Relaxed surfaces of O3La8Al2Sb2Ba2 (P4/mmm)

Miller indices refer to the conventional cell with roughly a = 5.0 Å, c = 38.0 Å. A slab's termination, or an adsorbate's site, needn't be the most stable one. Unless it was free, the lattice is the bulk crystal's, which may come from another functional.

A (001) slab with Al4La14O5 beyond the crystal's formula (Al8Ba4La30O11Sb4, net moment 1.7 μB), relaxed in r2SCAN+rVV10:
57
Lattice="5.0001 0 0 0 5.0001 0 0 0 74.3009" pbc="T T F"
O 0 0 7.94
La 2.5 0 7.99
La 0 2.5 7.99
Al 2.5 2.5 10.343
La 0 0 10.509
O 0 0 13.002
La 2.5 0 12.995
La 0 2.5 12.995
La 0 0 15.501
Al 2.5 2.5 15.476
O 0 0 18.014
La 2.5 0 18.013
La 0 2.5 18.013
La 0 0 20.529
Al 2.5 2.5 20.528
O 0 0 23.024
La 2.5 0 23.047
La 0 2.5 23.047
La 0 0 25.52
Al 2.5 2.5 25.582
La 2.5 0 27.999
La 0 2.5 27.999
O 0 0 28.132
Sb 2.5 2.5 30.414
Ba 0 0 31.075
Ba 2.5 2.5 33.929
Sb 0 0 34.782
La 2.5 0 37.15
La 0 2.5 37.15
O 2.5 2.5 37.15
Sb 0 0 39.519
Ba 2.5 2.5 40.372
Ba 0 0 43.226
Sb 2.5 2.5 43.886
O 0 0 46.168
La 2.5 0 46.302
La 0 2.5 46.302
Al 2.5 2.5 48.719
La 0 0 48.781
O 0 0 51.277
La 2.5 0 51.254
La 0 2.5 51.254
La 0 0 53.772
Al 2.5 2.5 53.773
O 0 0 56.287
La 2.5 0 56.288
La 0 2.5 56.288
La 0 0 58.8
Al 2.5 2.5 58.825
O 0 0 61.298
La 2.5 0 61.306
La 0 2.5 61.306
La 0 0 63.792
Al 2.5 2.5 63.958
La 2.5 0 66.311
La 0 2.5 66.311
O 0 0 66.361

A (001) slab with Al2La6O2 beyond the crystal's formula (Al8Ba6La30O11Sb6, net moment 0.5 μB), relaxed in r2SCAN+rVV10:
61
Lattice="5.0001 0 0 0 5.0001 0 0 0 80.1713" pbc="T T F"
Ba 0 0 7.924
Sb 2.5 2.5 8.554
O 0 0 10.786
La 2.5 0 10.963
La 0 2.5 10.963
La 0 0 13.434
Al 2.5 2.5 13.383
O 0 0 15.933
La 2.5 0 15.907
La 0 2.5 15.907
La 0 0 18.428
Al 2.5 2.5 18.425
O 0 0 20.943
La 2.5 0 20.944
La 0 2.5 20.944
La 0 0 23.458
Al 2.5 2.5 23.464
O 0 0 25.954
La 2.5 0 25.978
La 0 2.5 25.978
La 0 0 28.452
Al 2.5 2.5 28.515
La 2.5 0 30.931
La 0 2.5 30.931
O 0 0 31.065
Sb 2.5 2.5 33.347
Ba 0 0 34.007
Ba 2.5 2.5 36.859
Sb 0 0 37.713
La 2.5 0 40.086
La 0 2.5 40.086
O 2.5 2.5 40.086
Sb 0 0 42.458
Ba 2.5 2.5 43.312
Ba 0 0 46.164
Sb 2.5 2.5 46.824
O 0 0 49.106
La 2.5 0 49.24
La 0 2.5 49.24
La 0 0 51.719
Al 2.5 2.5 51.656
O 0 0 54.217
La 2.5 0 54.193
La 0 2.5 54.193
La 0 0 56.713
Al 2.5 2.5 56.707
O 0 0 59.228
La 2.5 0 59.228
La 0 2.5 59.228
La 0 0 61.743
Al 2.5 2.5 61.746
O 0 0 64.238
La 2.5 0 64.264
La 0 2.5 64.264
La 0 0 66.737
Al 2.5 2.5 66.788
La 2.5 0 69.209
La 0 2.5 69.209
O 0 0 69.385
Sb 2.5 2.5 71.617
Ba 0 0 72.247

A (001) slab with Al6Ba2La20O7 beyond the crystal's formula (Al16Ba12La60O22Sb10, net moment 1.8 μB), relaxed in r2SCAN+rVV10:
120
Lattice="5.0001 0 0 0 10.0002 0 0 0 80.1713" pbc="T T F"
Ba 0 5.056 8.037
Ba 0 9.944 8.037
Sb 2.5 7.5 8.592
O 0 0.012 10.79
O 0 4.989 10.79
La 0 2.5 10.986
La 2.5 5.001 11.009
La 0 7.5 10.994
La 2.5 9.999 11.009
La 0 0.003 13.424
Al 2.5 2.5 13.368
La 0 4.997 13.424
Al 2.5 7.5 13.382
O 0 0.002 15.931
La 2.5 0.005 15.911
La 0 2.5 15.933
O 0 4.999 15.931
La 2.5 4.995 15.911
La 0 7.5 15.905
Al 2.5 2.5 18.427
La 0 5.006 18.434
Al 2.5 7.5 18.423
La 0 9.994 18.434
O 0 0 20.947
La 2.5 0.001 20.947
La 0 2.5 20.944
O 0 5 20.947
La 2.5 4.999 20.947
La 0 7.5 20.947
La 0 0 23.462
Al 2.5 2.5 23.466
La 0 5 23.462
Al 2.5 7.5 23.467
O 0 0 25.958
La 2.5 0 25.982
La 0 2.5 25.983
O 0 5 25.958
La 2.5 5 25.982
La 0 7.5 25.982
La 0 0 28.456
Al 2.5 2.5 28.518
La 0 5 28.456
Al 2.5 7.5 28.517
La 2.5 0 30.935
La 0 2.5 30.935
La 2.5 5 30.935
La 0 7.5 30.935
O 0 0 31.069
O 0 5 31.069
Sb 2.5 7.5 33.35
Sb 2.5 2.5 33.35
Ba 0 0 34.01
Ba 0 5 34.01
Ba 2.5 2.5 36.865
Ba 2.5 7.5 36.863
Sb 0 -0.001 37.717
Sb 0 5.001 37.717
La 2.5 0 40.086
La 0 2.5 40.085
O 2.5 2.5 40.083
La 2.5 5 40.086
La 0 7.5 40.086
O 2.5 7.5 40.088
Sb 0 0.001 42.455
Sb 0 5 42.455
Ba 2.5 2.5 43.308
Ba 2.5 7.5 43.307
Ba 0 0 46.162
Ba 0 5 46.162
Sb 2.5 2.5 46.822
Sb 2.5 7.5 46.821
O 0 0 49.102
O 0 5 49.102
La 2.5 0 49.236
La 0 2.5 49.236
La 2.5 5 49.236
La 0 7.5 49.236
La 0 0 51.715
Al 2.5 2.5 51.654
La 0 5 51.715
Al 2.5 7.5 51.653
O 0 0 54.214
La 2.5 0 54.189
La 0 2.5 54.189
O 0 5 54.214
La 2.5 5 54.189
La 0 7.5 54.188
La 0 0 56.709
Al 2.5 2.5 56.704
La 0 5 56.709
Al 2.5 7.5 56.705
O 0 0 59.224
La 2.5 -0.001 59.224
La 0 2.5 59.224
O 0 5 59.224
La 2.5 5.001 59.224
La 0 7.5 59.227
La 0 0.006 61.738
Al 2.5 2.5 61.749
La 0 4.994 61.738
Al 2.5 7.5 61.744
O 0 5.002 64.24
La 0 7.5 64.238
O 0 9.999 64.24
La 0 2.5 64.266
La 2.5 5.006 64.261
La 2.5 9.995 64.261
La 0 5.003 66.747
La 0 9.997 66.747
Al 2.5 2.5 66.79
Al 2.5 7.5 66.803
La 2.5 0.001 69.162
La 0 2.5 69.177
La 2.5 4.999 69.162
La 0 7.5 69.186
O 0 5.012 69.381
O 0 9.989 69.381
Sb 2.5 2.5 71.579
Ba 0 0.056 72.134
Ba 0 4.944 72.134

A (001) slab with Ba4La2Sb2O beyond the crystal's formula (Al4Ba8La18O7Sb6, net moment 1 μB), relaxed in r2SCAN+rVV10:
43
Lattice="5.0001 0 0 0 5.0001 0 0 0 66.2314" pbc="T T F"
Ba 0 0 8.078
Ba 2.5 2.5 10.631
Sb 0 0 11.673
La 2.5 0 13.987
La 0 2.5 13.987
O 2.5 2.5 14.17
Sb 0 0 16.363
Ba 2.5 2.5 17.167
Ba 0 0 20.044
Sb 2.5 2.5 20.712
O 0 0 22.993
La 2.5 0 23.126
La 0 2.5 23.126
Al 2.5 2.5 25.544
La 0 0 25.607
O 0 0 28.105
La 2.5 0 28.08
La 0 2.5 28.08
La 0 0 30.601
Al 2.5 2.5 30.595
O 0 0 33.116
La 2.5 0 33.116
La 0 2.5 33.116
La 0 0 35.631
Al 2.5 2.5 35.636
O 0 0 38.127
La 2.5 0 38.151
La 0 2.5 38.151
La 0 0 40.624
Al 2.5 2.5 40.688
La 2.5 0 43.105
La 0 2.5 43.105
O 0 0 43.239
Sb 2.5 2.5 45.52
Ba 0 0 46.187
Ba 2.5 2.5 49.064
Sb 0 0 49.868
O 2.5 2.5 52.061
La 2.5 0 52.244
La 0 2.5 52.244
Sb 0 0 54.559
Ba 2.5 2.5 55.601
Ba 0 0 58.154

A (001) slab with Ba2La2Sb2O beyond the crystal's formula (Al4Ba6La18O7Sb6), relaxed in r2SCAN+rVV10:
41
Lattice="5.0001 0 0 0 5.0001 0 0 0 60.5119" pbc="T T F"
Ba 2.5 2.5 7.941
Sb 0 0 8.697
O 2.5 2.5 10.824
La 2.5 0 11.057
La 0 2.5 11.057
Sb 0 0 13.443
Ba 2.5 2.5 14.374
Ba 0 0 17.197
Sb 2.5 2.5 17.853
O 0 0 20.132
La 2.5 0 20.269
La 0 2.5 20.269
La 0 0 22.745
Al 2.5 2.5 22.685
O 0 0 25.244
La 2.5 0 25.22
La 0 2.5 25.22
La 0 0 27.74
Al 2.5 2.5 27.735
O 0 0 30.256
La 2.5 0 30.256
La 0 2.5 30.256
La 0 0 32.772
Al 2.5 2.5 32.777
O 0 0 35.268
La 2.5 0 35.292
La 0 2.5 35.292
La 0 0 37.767
Al 2.5 2.5 37.827
La 2.5 0 40.243
La 0 2.5 40.243
O 0 0 40.38
Sb 2.5 2.5 42.659
Ba 0 0 43.315
Ba 2.5 2.5 46.138
Sb 0 0 47.069
La 2.5 0 49.455
La 0 2.5 49.455
O 2.5 2.5 49.688
Sb 0 0 51.815
Ba 2.5 2.5 52.571

A (001) slab with Ba6La4Sb4O2 beyond the crystal's formula (Al8Ba14La36O14Sb12, net moment 4.1 μB), relaxed in r2SCAN+rVV10:
84
Lattice="5.0001 0 0 0 10.0002 0 0 0 66.2314" pbc="T T F"
Ba 0 0 7.96
Ba 2.5 2.566 10.631
Ba 2.5 7.434 10.631
Sb 0 0 11.577
Sb 0 5 11.729
La 2.5 0 13.982
La 0 2.435 13.979
La 2.5 5 13.977
La 0 7.565 13.979
O 2.5 2.482 14.106
O 2.5 7.518 14.106
Sb 0 5 16.33
Sb 0 0 16.385
Ba 2.5 2.498 17.174
Ba 2.5 7.503 17.174
Ba 0 5 20.035
Ba 0 0 20.053
Sb 2.5 2.503 20.709
Sb 2.5 7.497 20.709
O 0 0 22.994
O 0 5 22.99
La 2.5 0 23.126
La 0 2.501 23.125
La 2.5 5 23.123
La 0 7.499 23.125
Al 2.5 2.5 25.543
Al 2.5 7.5 25.543
La 0 0 25.606
La 0 5 25.606
O 0 0 28.104
La 2.5 0 28.08
La 0 2.5 28.08
O 0 5 28.104
La 2.5 5 28.08
La 0 7.5 28.08
La 0 0 30.6
Al 2.5 2.5 30.595
La 0 5 30.6
Al 2.5 7.5 30.595
O 0 0 33.116
La 2.5 0 33.116
La 0 2.5 33.116
O 0 5 33.116
La 2.5 5 33.116
La 0 7.5 33.116
La 0 0 35.631
Al 2.5 2.5 35.636
La 0 5 35.631
Al 2.5 7.5 35.636
O 0 0 38.127
O 0 5 38.127
La 2.5 0 38.152
La 0 2.5 38.152
La 2.5 5 38.151
La 0 7.5 38.152
La 0 0 40.625
La 0 5 40.625
Al 2.5 2.5 40.689
Al 2.5 7.5 40.689
La 2.5 0 43.105
La 0 2.501 43.107
La 2.5 5 43.108
La 0 7.499 43.107
O 0 0 43.238
O 0 5 43.241
Sb 2.5 2.503 45.523
Sb 2.5 7.497 45.523
Ba 0 0 46.179
Ba 0 5 46.197
Ba 2.5 2.498 49.058
Ba 2.5 7.503 49.058
Sb 0 0 49.847
Sb 0 5 49.902
O 2.5 2.482 52.125
O 2.5 7.518 52.125
La 2.5 0 52.25
La 0 2.435 52.253
La 2.5 5 52.254
La 0 7.565 52.253
Sb 0 5 54.503
Sb 0 0 54.655
Ba 2.5 2.566 55.601
Ba 2.5 7.434 55.601
Ba 0 0 58.271

A (001) slab with Al2Ba2La6O2 beyond the crystal's formula (Al8Ba8La30O11Sb6, net moment 0.4 μB), relaxed in r2SCAN+rVV10:
63
Lattice="5.0001 0 0 0 5.0001 0 0 0 85.8908" pbc="T T F"
Ba 2.5 2.5 7.979
Ba 0 0 10.687
Sb 2.5 2.5 11.432
O 0 0 13.694
La 2.5 0 13.811
La 0 2.5 13.811
Al 2.5 2.5 16.242
La 0 0 16.303
O 0 0 18.799
La 2.5 0 18.775
La 0 2.5 18.775
La 0 0 21.294
Al 2.5 2.5 21.291
O 0 0 23.81
La 2.5 0 23.81
La 0 2.5 23.81
La 0 0 26.325
Al 2.5 2.5 26.331
O 0 0 28.821
La 2.5 0 28.845
La 0 2.5 28.845
La 0 0 31.319
Al 2.5 2.5 31.381
La 2.5 0 33.798
La 0 2.5 33.798
O 0 0 33.932
Sb 2.5 2.5 36.213
Ba 0 0 36.873
Ba 2.5 2.5 39.726
Sb 0 0 40.577
La 2.5 0 42.945
La 0 2.5 42.945
O 2.5 2.5 42.945
Sb 0 0 45.314
Ba 2.5 2.5 46.165
Ba 0 0 49.018
Sb 2.5 2.5 49.678
O 0 0 51.959
La 2.5 0 52.093
La 0 2.5 52.093
Al 2.5 2.5 54.51
La 0 0 54.572
La 2.5 0 57.045
La 0 2.5 57.045
O 0 0 57.07
La 0 0 59.565
Al 2.5 2.5 59.56
O 0 0 62.081
La 2.5 0 62.081
La 0 2.5 62.081
La 0 0 64.596
Al 2.5 2.5 64.6
O 0 0 67.091
La 2.5 0 67.116
La 0 2.5 67.116
La 0 0 69.588
Al 2.5 2.5 69.649
La 2.5 0 72.079
La 0 2.5 72.079
O 0 0 72.196
Sb 2.5 2.5 74.459
Ba 0 0 75.203
Ba 2.5 2.5 77.912
